Relaxed surfaces of TlGaS2 (I4/mcm)

Miller indices refer to the conventional cell with roughly a = 7.8 Å, c = 6.2 Å. A slab's termination, or an adsorbate's site, needn't be the most stable one. Unless it was free, the lattice is the bulk crystal's, which may come from another functional.

A (110) slab (6 Ga, 12 S and 6 Tl atoms), relaxed in r2SCAN+rVV10 with the first 12 atoms held:
24
Lattice="6.2476 0 0 3.1238 5.4941 0 0 0 30.8822" pbc="T T F"
S 6.248 2.747 11.673
Tl 1.562 0 12.694
Tl 4.686 0 12.694
S 3.124 2.747 13.715
S 6.248 1.021 15.441
Ga 1.562 2.747 15.441
Ga 4.686 2.747 15.441
S 6.248 4.473 15.441
S 3.124 2.747 17.167
Tl 1.562 0 18.188
Tl 4.686 0 18.188
S 6.248 2.747 19.209
Tl 1.562 0 7.579
S 6.248 2.747 8.264
S 3.078 1.051 9.951
Ga 4.7 2.695 9.954
Ga 7.795 2.799 9.954
S 3.17 4.443 9.951
S 3.078 1.051 20.931
Ga 4.7 2.695 20.928
Ga 7.795 2.799 20.928
S 3.17 4.443 20.931
S 6.248 2.747 22.618
Tl 1.562 0 23.303

A (110) slab (8 Ga, 16 S and 8 Tl atoms), relaxed in r2SCAN+rVV10 with the first 12 atoms held:
32
Lattice="6.2476 0 0 3.1238 5.4941 0 0 0 36.3763" pbc="T T F"
S 6.248 1.021 15.441
Ga 1.562 2.747 15.441
Ga 4.686 2.747 15.441
S 6.248 4.473 15.441
S 3.124 2.747 17.167
Tl 1.562 0 18.188
Tl 4.686 0 18.188
S 6.248 2.747 19.209
S 3.124 1.021 20.935
Ga 1.562 2.747 20.935
Ga 4.686 2.747 20.935
S 3.124 4.473 20.935
Tl 1.562 0 7.568
S 6.248 2.747 8.253
S 3.071 1.053 9.943
Ga 4.702 2.686 9.946
Ga 7.793 2.808 9.946
S 3.177 4.441 9.943
S 6.248 2.747 11.666
Tl 1.562 0 12.598
Tl 4.686 0 12.803
S 3.124 2.747 13.744
S 6.248 2.747 22.633
Tl 1.562 0 23.573
Tl 4.686 0 23.778
S 3.124 2.747 24.711
S 6.194 1.053 26.433
Ga 1.579 2.686 26.43
Ga 4.669 2.808 26.43
S 6.301 4.441 26.433
S 3.124 2.747 28.123
Tl 4.686 0 28.808
